Relaxed structures from a DFT study of the reaction CH3* + H* → CH4(g) (recombinative desorption) at two neighbouring top atoms (Ga-CH3 and Ga-H) on otherwise H-covered GaN(0001), strained by −3.0% in its plane

They can include metastable forms and reference structures, such as a clean host or a free molecule. Learned potentials proposed many of the starting structures, and made any amorphous part.

A slab (B3CF9Ga48H20N48), relaxed in r2SCAN+rVV10 with the first 45 atoms held:
129
Lattice="10.675 0 0 -5.3375 9.2448 0 0 0 27.5" pbc="T T F"
F 2.981 1.156 6
F 8.184 2.003 6
F -0.489 3.004 6
F -2.357 4.237 6
F 2.846 5.085 6
F 4.848 6.086 6
F 2.981 7.319 6
F -2.491 8.167 6
F -0.489 9.167 6
B 3.558 0 6.457
B -1.779 3.082 6.457
B 3.558 6.163 6.457
H 8.896 0 6.987
H 0.89 1.541 6.987
H 6.227 1.541 6.987
H 3.558 3.082 6.987
H 0.89 4.622 6.987
H 6.227 4.622 6.987
H -1.779 6.163 6.987
H -4.448 7.704 6.987
H 0.89 7.704 6.987
N 3.558 0 7.997
N 8.896 0 7.997
N 0.89 1.541 7.997
N 6.227 1.541 7.997
N -1.779 3.082 7.997
N 3.558 3.082 7.997
N 0.89 4.622 7.997
N 6.227 4.622 7.997
N -1.779 6.163 7.997
N 3.558 6.163 7.997
N -4.448 7.704 7.997
N 0.89 7.704 7.997
Ga 1.779 0 8.648
Ga 7.117 0 8.648
Ga -0.89 1.541 8.648
Ga 4.448 1.541 8.648
Ga 1.779 3.082 8.648
Ga 7.117 3.082 8.648
Ga -0.89 4.622 8.648
Ga 4.448 4.622 8.648
Ga -3.558 6.163 8.648
Ga 1.779 6.163 8.648
Ga -0.89 7.704 8.648
Ga 4.448 7.704 8.648
N 1.777 0 10.59
N 7.116 0 10.574
N -0.887 1.538 10.589
N 4.448 1.544 10.59
N 1.78 3.082 10.575
N 7.113 3.081 10.589
N -0.887 4.625 10.589
N 4.449 4.619 10.59
N -3.559 6.163 10.574
N 1.776 6.162 10.589
N -0.888 7.703 10.589
N 4.449 7.706 10.589
Ga 3.559 0.001 11.277
Ga 8.894 0 11.272
Ga 0.892 1.543 11.276
Ga 6.227 1.539 11.275
Ga -1.779 3.082 11.273
Ga 3.556 3.082 11.279
Ga 0.891 4.62 11.277
Ga 6.227 4.624 11.274
Ga -1.781 6.164 11.272
Ga 3.558 6.162 11.277
Ga -4.447 7.703 11.274
Ga 0.891 7.705 11.274
N 3.559 0.002 13.239
N 6.229 1.532 13.206
N 0.896 1.551 13.208
N -1.78 3.082 13.231
N 3.549 3.082 13.212
N 0.896 4.612 13.208
N 6.23 4.632 13.205
N -1.788 6.165 13.202
N 3.559 6.162 13.237
N -4.443 7.698 13.204
N 0.894 7.71 13.205
N 3.549 9.244 13.202
Ga 1.754 0.001 13.891
Ga 9.797 1.518 13.884
Ga 4.461 1.565 13.899
Ga 7.09 3.082 13.884
Ga -0.878 4.645 13.884
Ga 4.462 4.599 13.897
Ga -3.558 6.165 13.937
Ga 1.753 6.162 13.891
Ga -0.876 7.682 13.889
Ga 4.461 7.726 13.888
Ga 1.779 9.243 13.937
Ga 1.781 3.081 13.954
N 1.741 0.001 15.848
N 9.8 1.506 15.837
N 7.076 3.082 15.839
N -0.875 4.657 15.838
N -3.557 6.167 15.841
N 1.741 6.161 15.849
N -0.869 7.671 15.844
N 4.468 7.738 15.843
N 1.78 9.24 15.841
N 4.468 1.577 15.859
N 1.781 3.081 15.862
N 4.469 4.588 15.854
Ga 3.559 0.001 16.165
Ga 8.894 3.082 16.155
Ga 3.56 6.162 16.164
Ga 6.246 1.517 16.639
Ga 0.892 1.559 16.642
Ga 0.893 4.603 16.643
Ga 6.245 4.646 16.638
Ga -1.803 6.164 16.641
Ga -4.436 7.683 16.643
Ga 0.902 7.724 16.643
Ga 3.534 9.243 16.641
Ga 3.538 3.084 16.685
H 0.832 1.519 18.186
H 6.282 1.523 18.184
H 0.834 4.638 18.187
H 6.275 4.638 18.184
H -1.778 6.168 18.187
H 0.889 7.707 18.19
H 6.227 7.701 18.189
H 3.559 9.241 18.186
C 3.575 3.111 18.645
H 4.594 3.04 19.019
H 3.133 4.035 19.026
H 2.993 2.286 19.059

A slab (B3F9Ga48H16N48), relaxed in r2SCAN+rVV10 with the first 45 atoms held:
124
Lattice="10.675 0 0 -5.3375 9.2448 0 0 0 27.5" pbc="T T F"
F 2.981 1.156 6
F 8.184 2.003 6
F -0.489 3.004 6
F -2.357 4.237 6
F 2.846 5.085 6
F 4.848 6.086 6
F 2.981 7.319 6
F -2.491 8.167 6
F -0.489 9.167 6
B 3.558 0 6.457
B -1.779 3.082 6.457
B 3.558 6.163 6.457
H 8.896 0 6.987
H 0.89 1.541 6.987
H 6.227 1.541 6.987
H 3.558 3.082 6.987
H 0.89 4.622 6.987
H 6.227 4.622 6.987
H -1.779 6.163 6.987
H -4.448 7.704 6.987
H 0.89 7.704 6.987
N 3.558 0 7.997
N 8.896 0 7.997
N 0.89 1.541 7.997
N 6.227 1.541 7.997
N -1.779 3.082 7.997
N 3.558 3.082 7.997
N 0.89 4.622 7.997
N 6.227 4.622 7.997
N -1.779 6.163 7.997
N 3.558 6.163 7.997
N -4.448 7.704 7.997
N 0.89 7.704 7.997
Ga 1.779 0 8.648
Ga 7.117 0 8.648
Ga -0.89 1.541 8.648
Ga 4.448 1.541 8.648
Ga 1.779 3.082 8.648
Ga 7.117 3.082 8.648
Ga -0.89 4.622 8.648
Ga 4.448 4.622 8.648
Ga -3.558 6.163 8.648
Ga 1.779 6.163 8.648
Ga -0.89 7.704 8.648
Ga 4.448 7.704 8.648
N 7.122 0.001 10.578
N 4.454 1.541 10.585
N 9.782 1.537 10.588
N 1.778 3.083 10.573
N 7.115 3.085 10.596
N -0.9 4.624 10.586
N 4.454 4.624 10.588
N 1.783 6.173 10.586
N 7.113 6.159 10.578
N -0.885 7.696 10.587
N 4.445 7.707 10.596
N -3.562 9.239 10.585
Ga 0.882 4.635 11.247
Ga 8.897 0.002 11.293
Ga 0.885 1.537 11.259
Ga 6.234 1.54 11.276
Ga -1.777 3.077 11.287
Ga 3.564 3.084 11.259
Ga 6.225 4.622 11.293
Ga -1.786 6.165 11.28
Ga 3.562 6.159 11.287
Ga 0.891 7.711 11.28
Ga 6.224 7.697 11.276
Ga -1.777 9.241 11.265
N 8.899 0.006 13.236
N 0.892 1.54 13.185
N 6.243 1.534 13.205
N 3.558 3.08 13.185
N 6.22 4.622 13.236
N 0.873 4.651 13.162
N -1.8 6.17 13.214
N 0.894 7.725 13.214
N 6.225 7.687 13.205
N -1.776 9.239 13.216
N -1.768 3.069 13.258
N 3.564 6.148 13.258
Ga 1.764 3.108 13.837
Ga -0.849 1.516 13.937
Ga 4.462 1.553 13.865
Ga 7.099 3.077 13.908
Ga 4.449 4.576 13.937
Ga -0.882 4.651 13.887
Ga 1.75 6.171 13.887
Ga -0.88 7.688 13.903
Ga 4.461 7.717 13.908
Ga -3.577 9.239 13.866
Ga 7.123 0.007 13.958
Ga 7.108 6.161 13.958
N 1.729 3.168 15.709
N 4.483 1.559 15.808
N -0.892 4.673 15.837
N 1.736 6.191 15.837
N -3.592 9.224 15.807
N 7.14 0.016 15.867
N 7.101 3.078 15.865
N 7.091 6.151 15.867
N -0.875 7.678 15.862
N 4.459 7.715 15.865
N -0.791 1.51 15.953
N 4.425 4.522 15.952
Ga 3.553 0.008 16.213
Ga -1.751 3.077 16.191
Ga 3.548 6.138 16.191
Ga 6.237 1.529 16.646
Ga 1.077 1.608 16.639
Ga 3.407 2.954 16.634
Ga 0.882 4.635 16.604
Ga 6.233 7.69 16.645
Ga 6.235 4.62 16.681
Ga -1.818 6.169 16.651
Ga 0.904 7.741 16.652
Ga 3.557 9.237 16.681
H 6.175 1.557 18.192
H 0.884 4.632 18.151
H 6.261 4.601 18.229
H -1.787 6.161 18.198
H 0.895 7.709 18.198
H -4.436 7.756 18.192
H 3.56 9.204 18.229

A slab (B3F9Ga48H16N48), relaxed in r2SCAN+rVV10 with the first 45 atoms held:
124
Lattice="10.675 0 0 -5.3375 9.2448 0 0 0 27.5" pbc="T T F"
F 2.981 1.156 6
F 8.184 2.003 6
F -0.489 3.004 6
F -2.357 4.237 6
F 2.846 5.085 6
F 4.848 6.086 6
F 2.981 7.319 6
F -2.491 8.167 6
F -0.489 9.167 6
B 3.558 0 6.457
B -1.779 3.082 6.457
B 3.558 6.163 6.457
H 8.896 0 6.987
H 0.89 1.541 6.987
H 6.227 1.541 6.987
H 3.558 3.082 6.987
H 0.89 4.622 6.987
H 6.227 4.622 6.987
H -1.779 6.163 6.987
H -4.448 7.704 6.987
H 0.89 7.704 6.987
N 3.558 0 7.997
N 8.896 0 7.997
N 0.89 1.541 7.997
N 6.227 1.541 7.997
N -1.779 3.082 7.997
N 3.558 3.082 7.997
N 0.89 4.622 7.997
N 6.227 4.622 7.997
N -1.779 6.163 7.997
N 3.558 6.163 7.997
N -4.448 7.704 7.997
N 0.89 7.704 7.997
Ga 1.779 0 8.648
Ga 7.117 0 8.648
Ga -0.89 1.541 8.648
Ga 4.448 1.541 8.648
Ga 1.779 3.082 8.648
Ga 7.117 3.082 8.648
Ga -0.89 4.622 8.648
Ga 4.448 4.622 8.648
Ga -3.558 6.163 8.648
Ga 1.779 6.163 8.648
Ga -0.89 7.704 8.648
Ga 4.448 7.704 8.648
N 7.118 0 10.576
N 4.451 1.543 10.588
N 9.785 1.537 10.589
N 1.779 3.082 10.574
N 7.114 3.083 10.591
N -0.893 4.625 10.588
N 4.451 4.621 10.589
N 1.778 6.167 10.588
N 7.116 6.162 10.576
N -0.887 7.699 10.589
N 4.448 7.707 10.591
N -3.562 9.242 10.588
Ga 8.894 0 11.281
Ga 0.889 1.541 11.269
Ga 6.23 1.539 11.275
Ga -1.779 3.08 11.28
Ga 3.559 3.083 11.269
Ga 0.887 4.626 11.265
Ga 6.228 4.624 11.281
Ga -1.783 6.164 11.278
Ga 3.559 6.162 11.28
Ga 0.891 7.707 11.278
Ga 6.227 7.7 11.276
Ga -1.778 9.243 11.271
N 8.89 0 13.216
N 0.893 1.545 13.199
N 6.237 1.533 13.206
N -1.775 3.078 13.243
N 3.552 3.081 13.199
N 0.887 4.628 13.191
N 6.23 4.628 13.216
N -1.793 6.166 13.21
N 3.559 6.158 13.243
N 0.894 7.717 13.21
N 6.229 7.692 13.207
N -1.778 9.243 13.229
Ga 7.119 0.002 13.95
Ga -0.869 1.517 13.904
Ga 4.462 1.559 13.881
Ga 1.773 3.092 13.903
Ga 7.094 3.08 13.898
Ga -0.879 4.647 13.891
Ga 4.458 4.593 13.904
Ga 1.752 6.166 13.891
Ga 7.114 6.162 13.95
Ga -0.878 7.684 13.896
Ga 4.46 7.722 13.898
Ga -3.581 9.242 13.881
N 4.476 1.566 15.835
N 1.76 3.116 15.801
N -0.877 4.663 15.844
N 1.738 6.172 15.844
N -3.594 9.233 15.835
N 7.125 0.005 15.857
N -0.849 1.504 15.879
N 7.088 3.08 15.854
N 4.459 4.568 15.879
N 7.109 6.159 15.857
N -0.871 7.672 15.854
N 4.464 7.728 15.854
Ga 3.558 0.002 16.185
Ga -1.767 3.08 16.176
Ga 3.554 6.152 16.176
Ga 6.242 1.524 16.649
Ga 0.893 4.616 16.639
Ga -1.808 6.165 16.649
Ga 0.902 7.73 16.649
Ga 6.234 7.683 16.649
Ga 0.958 1.575 16.652
Ga 3.495 3.039 16.653
Ga 6.24 4.633 16.66
Ga 3.542 9.239 16.66
H 6.216 1.548 18.195
H 0.88 4.637 18.185
H 6.24 4.612 18.207
H -1.782 6.162 18.195
H -4.449 7.719 18.195
H 0.892 7.705 18.195
H 3.561 9.228 18.207
